Relaxed structures from a DFT study of SiMe2Cl2 adsorbed on bare TiN(100)

They can include metastable forms and reference structures, such as a clean host or a free molecule. Learned potentials proposed many of the starting structures, and made any amorphous part.

A slab (C2Cl2H6N52SiTi52), relaxed in r2SCAN+rVV10 with the first 52 atoms held:
115
Lattice="10.77 0 0 0 10.77 0 0 0 27" pbc="T T F"
N 0 0 5
Ti 2.071 0.414 5
N 4.142 0.828 5
Ti 6.213 1.243 5
N 8.285 1.657 5
Ti 10.356 2.071 5
N 1.657 2.485 5
Ti 3.728 2.9 5
N 5.799 3.314 5
Ti 7.87 3.728 5
N 9.941 4.142 5
Ti 1.243 4.557 5
N 3.314 4.971 5
Ti 5.385 5.385 5
N 7.456 5.799 5
Ti 9.527 6.213 5
N 0.828 6.628 5
Ti 2.9 7.042 5
N 4.971 7.456 5
Ti 7.042 7.87 5
N 9.113 8.285 5
Ti 0.414 8.699 5
N 2.485 9.113 5
Ti 4.557 9.527 5
N 6.628 9.941 5
Ti 8.699 10.356 5
Ti 0 0 7.112
N 2.071 0.414 7.112
Ti 4.142 0.828 7.112
N 6.213 1.243 7.112
Ti 8.285 1.657 7.112
N 10.356 2.071 7.112
Ti 1.657 2.485 7.112
N 3.728 2.9 7.112
Ti 5.799 3.314 7.112
N 7.87 3.728 7.112
Ti 9.941 4.142 7.112
N 1.243 4.557 7.112
Ti 3.314 4.971 7.112
N 5.385 5.385 7.112
Ti 7.456 5.799 7.112
N 9.527 6.213 7.112
Ti 0.828 6.628 7.112
N 2.9 7.042 7.112
Ti 4.971 7.456 7.112
N 7.042 7.87 7.112
Ti 9.113 8.285 7.112
N 0.414 8.699 7.112
Ti 2.485 9.113 7.112
N 4.557 9.527 7.112
Ti 6.628 9.941 7.112
N 8.699 10.356 7.112
Ti 2.049 0.411 9.223
N 4.14 0.827 9.24
Ti 6.22 1.244 9.221
N 8.287 1.655 9.243
Ti 10.36 2.043 9.219
N 1.655 2.484 9.241
Ti 3.729 2.899 9.226
N 5.802 3.314 9.241
Ti 7.868 3.748 9.229
N 9.94 4.143 9.243
Ti 1.24 4.551 9.221
N 3.315 4.971 9.239
Ti 5.398 5.388 9.229
Ti 9.51 6.239 9.227
N 0.824 6.632 9.245
Ti 2.895 7.04 9.219
N 4.974 7.458 9.241
Ti 7.067 7.864 9.231
N 9.113 8.285 9.235
Ti 0.391 8.719 9.227
N 2.481 9.112 9.243
Ti 4.558 9.529 9.224
N 6.635 9.941 9.246
Ti 8.725 10.335 9.23
N 7.457 5.802 9.252
N 0 10.769 9.273
Ti 4.149 0.827 11.229
Ti 8.291 1.657 11.234
Ti 1.651 2.483 11.237
Ti 5.804 3.31 11.235
Ti 9.937 4.147 11.228
Ti 3.313 4.972 11.23
Ti 0.835 6.621 11.232
Ti 4.964 7.459 11.23
Ti 2.481 9.115 11.235
Ti 6.625 9.946 11.239
N 2.089 0.418 11.331
N 10.352 2.088 11.324
Ti 7.449 5.797 11.328
N 9.543 6.201 11.331
N 7.019 7.879 11.312
N 0.425 8.691 11.347
N 8.688 10.361 11.34
N 6.215 1.245 11.376
N 3.729 2.899 11.375
N 7.873 3.722 11.365
N 1.242 4.555 11.376
N 5.372 5.383 11.359
N 2.898 7.04 11.375
Ti 9.13 8.284 11.367
N 4.556 9.529 11.377
Ti 0 0.005 11.46
Cl 0.032 0.123 13.816
Cl 7.495 6.05 13.913
Si 8.63 8.004 13.924
H 6.425 9.202 13.92
C 7.3 9.174 14.582
H 7.728 10.18 14.635
H 10.504 6.826 15.065
C 9.823 7.64 15.326
H 10.421 8.534 15.516
H 6.939 8.902 15.578
H 9.299 7.365 16.244

A slab (C2Cl2H6N52SiTi52), relaxed in rev-vdW-DF2 with the first 52 atoms held:
115
Lattice="10.7851 0 0 0 10.7851 0 0 0 27.0378" pbc="T T F"
N 0 0 5.007
Ti 2.074 0.415 5.007
N 4.148 0.829 5.007
Ti 6.222 1.245 5.007
N 8.297 1.659 5.007
Ti 10.37 2.074 5.007
N 1.659 2.489 5.007
Ti 3.733 2.904 5.007
N 5.807 3.319 5.007
Ti 7.881 3.733 5.007
N 9.955 4.148 5.007
Ti 1.245 4.563 5.007
N 3.319 4.978 5.007
Ti 5.393 5.393 5.007
N 7.466 5.807 5.007
Ti 9.54 6.222 5.007
N 0.829 6.637 5.007
Ti 2.904 7.052 5.007
N 4.978 7.466 5.007
Ti 7.052 7.881 5.007
N 9.126 8.297 5.007
Ti 0.415 8.711 5.007
N 2.489 9.126 5.007
Ti 4.563 9.54 5.007
N 6.637 9.955 5.007
Ti 8.711 10.37 5.007
Ti 0 0 7.122
N 2.074 0.415 7.122
Ti 4.148 0.829 7.122
N 6.222 1.245 7.122
Ti 8.297 1.659 7.122
N 10.37 2.074 7.122
Ti 1.659 2.489 7.122
N 3.733 2.904 7.122
Ti 5.807 3.319 7.122
N 7.881 3.733 7.122
Ti 9.955 4.148 7.122
N 1.245 4.563 7.122
Ti 3.319 4.978 7.122
N 5.393 5.393 7.122
Ti 7.466 5.807 7.122
N 9.54 6.222 7.122
Ti 0.829 6.637 7.122
N 2.904 7.052 7.122
Ti 4.978 7.466 7.122
N 7.052 7.881 7.122
Ti 9.126 8.297 7.122
N 0.415 8.711 7.122
Ti 2.489 9.126 7.122
N 4.563 9.54 7.122
Ti 6.637 9.955 7.122
N 8.711 10.37 7.122
N 0.001 0.002 9.246
Ti 2.083 0.413 9.221
N 4.148 0.83 9.245
Ti 6.214 1.246 9.22
N 8.296 1.657 9.246
Ti 10.369 2.096 9.225
N 1.658 2.491 9.246
Ti 3.731 2.896 9.219
N 5.812 3.32 9.246
Ti 7.899 3.752 9.237
Ti 1.219 4.567 9.239
N 3.319 4.977 9.248
Ti 5.407 5.393 9.233
Ti 2.889 7.052 9.233
N 4.977 7.467 9.248
Ti 7.077 7.878 9.24
Ti 0.397 8.692 9.236
N 2.484 9.125 9.246
Ti 4.565 9.549 9.219
N 6.638 9.954 9.246
Ti 8.712 10.349 9.225
N 9.952 4.153 9.26
N 7.47 5.811 9.26
Ti 9.541 6.222 9.271
N 0.826 6.633 9.26
N 9.129 8.291 9.26
Ti 0.012 0.021 11.232
Ti 4.148 0.83 11.24
Ti 8.284 1.639 11.232
Ti 1.677 2.49 11.237
Ti 5.809 3.302 11.234
Ti 3.34 4.967 11.236
Ti 4.956 7.477 11.236
Ti 2.487 9.142 11.234
Ti 6.619 9.955 11.237
Ti 9.97 4.029 11.336
Ti 7.373 5.798 11.268
Ti 0.924 6.647 11.267
Ti 9.111 8.415 11.336
N 2.082 0.415 11.385
N 6.214 1.244 11.385
N 10.38 2.047 11.352
N 3.736 2.897 11.387
N 7.865 3.725 11.364
N 1.264 4.558 11.365
N 5.388 5.389 11.4
N 2.908 7.055 11.4
N 7.033 7.886 11.365
N 0.431 8.72 11.363
N 4.56 9.547 11.387
N 8.702 10.398 11.351
N 9.54 6.222 11.717
Si 9.543 6.223 13.48
Cl 10.013 3.863 13.846
Cl 9.072 8.588 13.844
H 7.48 4.885 14.005
H 1.179 5.779 13.99
H 7.12 6.667 13.979
H 0.825 7.563 13.971
C 0.452 6.564 14.245
C 7.85 5.89 14.254
H 7.961 5.931 15.35
H 0.342 6.555 15.341

A slab (C2Cl2H6N52SiTi52), relaxed in vdW-DF2 with the first 52 atoms held:
115
Lattice="11.0371 0 0 0 11.0371 0 0 0 27.6696" pbc="T T F"
N 0 0 5.124
Ti 2.122 0.424 5.124
N 4.245 0.849 5.124
Ti 6.367 1.274 5.124
N 8.491 1.698 5.124
Ti 10.613 2.122 5.124
N 1.698 2.547 5.124
Ti 3.821 2.972 5.124
N 5.943 3.396 5.124
Ti 8.065 3.821 5.124
N 10.188 4.245 5.124
Ti 1.274 4.67 5.124
N 3.396 5.094 5.124
Ti 5.519 5.519 5.124
N 7.641 5.943 5.124
Ti 9.763 6.367 5.124
N 0.849 6.792 5.124
Ti 2.972 7.217 5.124
N 5.094 7.641 5.124
Ti 7.217 8.065 5.124
N 9.339 8.491 5.124
Ti 0.424 8.915 5.124
N 2.547 9.339 5.124
Ti 4.67 9.763 5.124
N 6.792 10.188 5.124
Ti 8.915 10.613 5.124
Ti 0 0 7.288
N 2.122 0.424 7.288
Ti 4.245 0.849 7.288
N 6.367 1.274 7.288
Ti 8.491 1.698 7.288
N 10.613 2.122 7.288
Ti 1.698 2.547 7.288
N 3.821 2.972 7.288
Ti 5.943 3.396 7.288
N 8.065 3.821 7.288
Ti 10.188 4.245 7.288
N 1.274 4.67 7.288
Ti 3.396 5.094 7.288
N 5.519 5.519 7.288
Ti 7.641 5.943 7.288
N 9.763 6.367 7.288
Ti 0.849 6.792 7.288
N 2.972 7.217 7.288
Ti 5.094 7.641 7.288
N 7.217 8.065 7.288
Ti 9.339 8.491 7.288
N 0.424 8.915 7.288
Ti 2.547 9.339 7.288
N 4.67 9.763 7.288
Ti 6.792 10.188 7.288
N 8.915 10.613 7.288
Ti 2.132 0.423 9.434
Ti 6.359 1.277 9.437
Ti 10.609 2.162 9.439
Ti 3.817 2.966 9.437
Ti 9.765 6.358 9.358
Ti 4.67 9.77 9.434
Ti 8.915 10.59 9.444
N 0.001 0.003 9.468
N 4.245 0.85 9.469
N 8.489 1.697 9.473
N 1.698 2.552 9.472
N 5.952 3.399 9.476
Ti 8.101 3.848 9.468
N 10.184 4.263 9.52
Ti 1.229 4.674 9.471
N 3.397 5.094 9.48
Ti 5.538 5.517 9.452
N 7.657 5.949 9.502
N 0.833 6.784 9.502
Ti 2.954 7.215 9.451
N 5.092 7.64 9.478
Ti 7.251 8.06 9.469
N 9.343 8.473 9.493
Ti 0.399 8.886 9.463
N 2.539 9.336 9.473
N 6.792 10.185 9.47
Ti 0.021 0.031 11.492
Ti 4.244 0.849 11.509
Ti 8.471 1.665 11.505
Ti 1.728 2.551 11.509
Ti 5.948 3.375 11.507
Ti 3.426 5.081 11.509
Ti 5.069 7.655 11.508
Ti 2.536 9.357 11.504
Ti 6.762 10.185 11.503
N 2.131 0.424 11.638
N 6.358 1.272 11.64
N 10.625 2.085 11.571
N 3.826 2.965 11.643
N 8.058 3.813 11.63
N 1.288 4.665 11.632
Ti 7.55 5.934 11.553
Ti 0.942 6.79 11.552
N 7.196 8.072 11.63
Ti 9.328 8.63 11.607
N 0.437 8.924 11.627
N 4.664 9.769 11.642
N 8.906 10.633 11.618
Ti 10.205 4.079 11.737
N 5.529 5.518 11.66
N 2.961 7.215 11.659
N 9.754 6.405 12.241
Si 9.717 6.594 13.973
Cl 10.315 3.586 14.187
Cl 9.277 8.817 14.27
H 0.943 5.721 14.649
H 7.298 6.581 14.56
H 0.918 7.509 14.564
H 7.961 4.922 14.653
C 8.159 5.973 14.853
C 0.356 6.615 14.853
H 8.283 6.093 15.934
H 0.196 6.673 15.934

A slab (C2Cl2H6N52SiTi52), relaxed in rev-vdW-DF2 with the first 52 atoms held:
115
Lattice="10.7851 0 0 0 10.7851 0 0 0 27.0378" pbc="T T F"
N 0 0 5.007
Ti 2.074 0.415 5.007
N 4.148 0.829 5.007
Ti 6.222 1.245 5.007
N 8.297 1.659 5.007
Ti 10.37 2.074 5.007
N 1.659 2.489 5.007
Ti 3.733 2.904 5.007
N 5.807 3.319 5.007
Ti 7.881 3.733 5.007
N 9.955 4.148 5.007
Ti 1.245 4.563 5.007
N 3.319 4.978 5.007
Ti 5.393 5.393 5.007
N 7.466 5.807 5.007
Ti 9.54 6.222 5.007
N 0.829 6.637 5.007
Ti 2.904 7.052 5.007
N 4.978 7.466 5.007
Ti 7.052 7.881 5.007
N 9.126 8.297 5.007
Ti 0.415 8.711 5.007
N 2.489 9.126 5.007
Ti 4.563 9.54 5.007
N 6.637 9.955 5.007
Ti 8.711 10.37 5.007
Ti 0 0 7.122
N 2.074 0.415 7.122
Ti 4.148 0.829 7.122
N 6.222 1.245 7.122
Ti 8.297 1.659 7.122
N 10.37 2.074 7.122
Ti 1.659 2.489 7.122
N 3.733 2.904 7.122
Ti 5.807 3.319 7.122
N 7.881 3.733 7.122
Ti 9.955 4.148 7.122
N 1.245 4.563 7.122
Ti 3.319 4.978 7.122
N 5.393 5.393 7.122
Ti 7.466 5.807 7.122
N 9.54 6.222 7.122
Ti 0.829 6.637 7.122
N 2.904 7.052 7.122
Ti 4.978 7.466 7.122
N 7.052 7.881 7.122
Ti 9.126 8.297 7.122
N 0.415 8.711 7.122
Ti 2.489 9.126 7.122
N 4.563 9.54 7.122
Ti 6.637 9.955 7.122
N 8.711 10.37 7.122
Ti 2.077 0.409 9.228
Ti 6.225 1.23 9.239
Ti 10.371 2.074 9.23
Ti 3.733 2.903 9.234
Ti 7.88 3.737 9.229
Ti 1.24 4.585 9.231
Ti 5.388 5.394 9.231
Ti 9.561 6.246 9.239
Ti 2.875 7.047 9.229
Ti 7.077 7.899 9.238
N 9.126 8.297 9.245
Ti 0.396 8.684 9.237
Ti 4.583 9.544 9.237
Ti 8.702 10.346 9.241
N 4.149 0.827 9.254
N 8.298 1.656 9.255
N 1.658 2.491 9.253
N 5.808 3.317 9.252
N 9.954 4.152 9.256
N 3.317 4.979 9.254
N 7.471 5.812 9.258
N 0.828 6.637 9.285
N 4.978 7.468 9.255
N 2.488 9.123 9.256
N 6.64 9.954 9.263
N -0.001 10.778 9.258
Ti 0.005 0.004 11.246
Ti 4.144 0.826 11.249
Ti 8.3 1.662 11.246
Ti 1.658 2.484 11.242
Ti 5.809 3.319 11.245
Ti 9.956 4.151 11.249
Ti 7.462 5.803 11.247
Ti 4.981 7.469 11.242
Ti 2.488 9.119 11.247
N 1.249 4.544 11.344
Ti 3.317 4.982 11.251
N 2.919 7.055 11.344
N 7.038 7.865 11.34
Ti 6.632 9.96 11.343
N 8.721 10.392 11.345
N 2.076 0.413 11.389
N 6.22 1.255 11.377
N 10.373 2.074 11.391
N 3.732 2.903 11.39
N 7.88 3.734 11.389
N 5.391 5.394 11.392
N 9.532 6.211 11.36
Ti 9.133 8.295 11.367
N 0.419 8.723 11.362
N 4.555 9.537 11.374
Ti 0.832 6.633 11.471
Cl 0.919 6.558 13.831
Si 8.68 8.525 13.945
Cl 6.802 9.824 13.922
H 7.198 6.543 14.378
H 9.968 10.555 14.66
C 8.019 7.043 14.92
H 8.841 6.32 15.046
C 9.751 9.569 15.102
H 10.706 9.044 15.259
H 7.643 7.324 15.916
H 9.272 9.731 16.079

A slab (C2Cl2H6N52SiTi52), relaxed in vdW-DF2 with the first 52 atoms held:
115
Lattice="11.0371 0 0 0 11.0371 0 0 0 27.6696" pbc="T T F"
N 0 0 5.124
Ti 2.122 0.424 5.124
N 4.245 0.849 5.124
Ti 6.367 1.274 5.124
N 8.491 1.698 5.124
Ti 10.613 2.122 5.124
N 1.698 2.547 5.124
Ti 3.821 2.972 5.124
N 5.943 3.396 5.124
Ti 8.065 3.821 5.124
N 10.188 4.245 5.124
Ti 1.274 4.67 5.124
N 3.396 5.094 5.124
Ti 5.519 5.519 5.124
N 7.641 5.943 5.124
Ti 9.763 6.367 5.124
N 0.849 6.792 5.124
Ti 2.972 7.217 5.124
N 5.094 7.641 5.124
Ti 7.217 8.065 5.124
N 9.339 8.491 5.124
Ti 0.424 8.915 5.124
N 2.547 9.339 5.124
Ti 4.67 9.763 5.124
N 6.792 10.188 5.124
Ti 8.915 10.613 5.124
Ti 0 0 7.288
N 2.122 0.424 7.288
Ti 4.245 0.849 7.288
N 6.367 1.274 7.288
Ti 8.491 1.698 7.288
N 10.613 2.122 7.288
Ti 1.698 2.547 7.288
N 3.821 2.972 7.288
Ti 5.943 3.396 7.288
N 8.065 3.821 7.288
Ti 10.188 4.245 7.288
N 1.274 4.67 7.288
Ti 3.396 5.094 7.288
N 5.519 5.519 7.288
Ti 7.641 5.943 7.288
N 9.763 6.367 7.288
Ti 0.849 6.792 7.288
N 2.972 7.217 7.288
Ti 5.094 7.641 7.288
N 7.217 8.065 7.288
Ti 9.339 8.491 7.288
N 0.424 8.915 7.288
Ti 2.547 9.339 7.288
N 4.67 9.763 7.288
Ti 6.792 10.188 7.288
N 8.915 10.613 7.288
Ti 2.127 0.416 9.443
Ti 10.614 2.123 9.446
Ti 8.064 3.825 9.444
Ti 5.511 5.523 9.446
N 4.246 0.846 9.48
Ti 6.371 1.254 9.459
N 8.493 1.695 9.481
N 1.696 2.549 9.479
Ti 3.82 2.971 9.451
N 5.944 3.395 9.479
N 10.185 4.251 9.482
Ti 1.268 4.701 9.454
N 3.395 5.096 9.479
N 7.645 5.948 9.484
Ti 9.792 6.401 9.465
N 0.847 6.793 9.504
Ti 2.93 7.21 9.45
N 5.094 7.642 9.482
Ti 7.253 8.09 9.464
N 9.339 8.49 9.469
Ti 0.397 8.877 9.462
N 2.545 9.336 9.483
Ti 4.698 9.766 9.457
N 6.795 10.187 9.489
Ti 8.902 10.579 9.468
N 0 11.03 9.484
Ti 0.008 0.008 11.511
Ti 4.237 0.847 11.517
Ti 8.497 1.705 11.512
Ti 1.695 2.542 11.509
Ti 5.946 3.394 11.513
Ti 10.188 4.249 11.515
Ti 3.398 5.097 11.517
Ti 7.63 5.934 11.511
Ti 5.097 7.643 11.507
Ti 2.547 9.333 11.513
N 2.124 0.425 11.644
N 6.365 1.285 11.632
N 10.616 2.123 11.646
N 3.819 2.971 11.643
N 8.064 3.821 11.644
N 1.278 4.652 11.601
N 5.517 5.518 11.645
N 9.756 6.358 11.622
N 2.986 7.22 11.601
N 7.202 8.045 11.595
N 0.427 8.925 11.623
N 4.661 9.76 11.631
Ti 6.781 10.197 11.629
N 8.928 10.636 11.598
Ti 9.348 8.485 11.681
Ti 0.858 6.787 11.788
Cl 0.95 6.715 14.179
Si 8.924 8.739 14.314
Cl 6.974 10.062 14.268
H 7.467 6.753 14.851
H 10.215 10.803 14.96
C 8.276 7.283 15.365
C 10.005 9.84 15.436
H 9.099 6.579 15.525
H 10.957 9.329 15.609
H 7.901 7.606 16.339
H 9.534 10.036 16.403
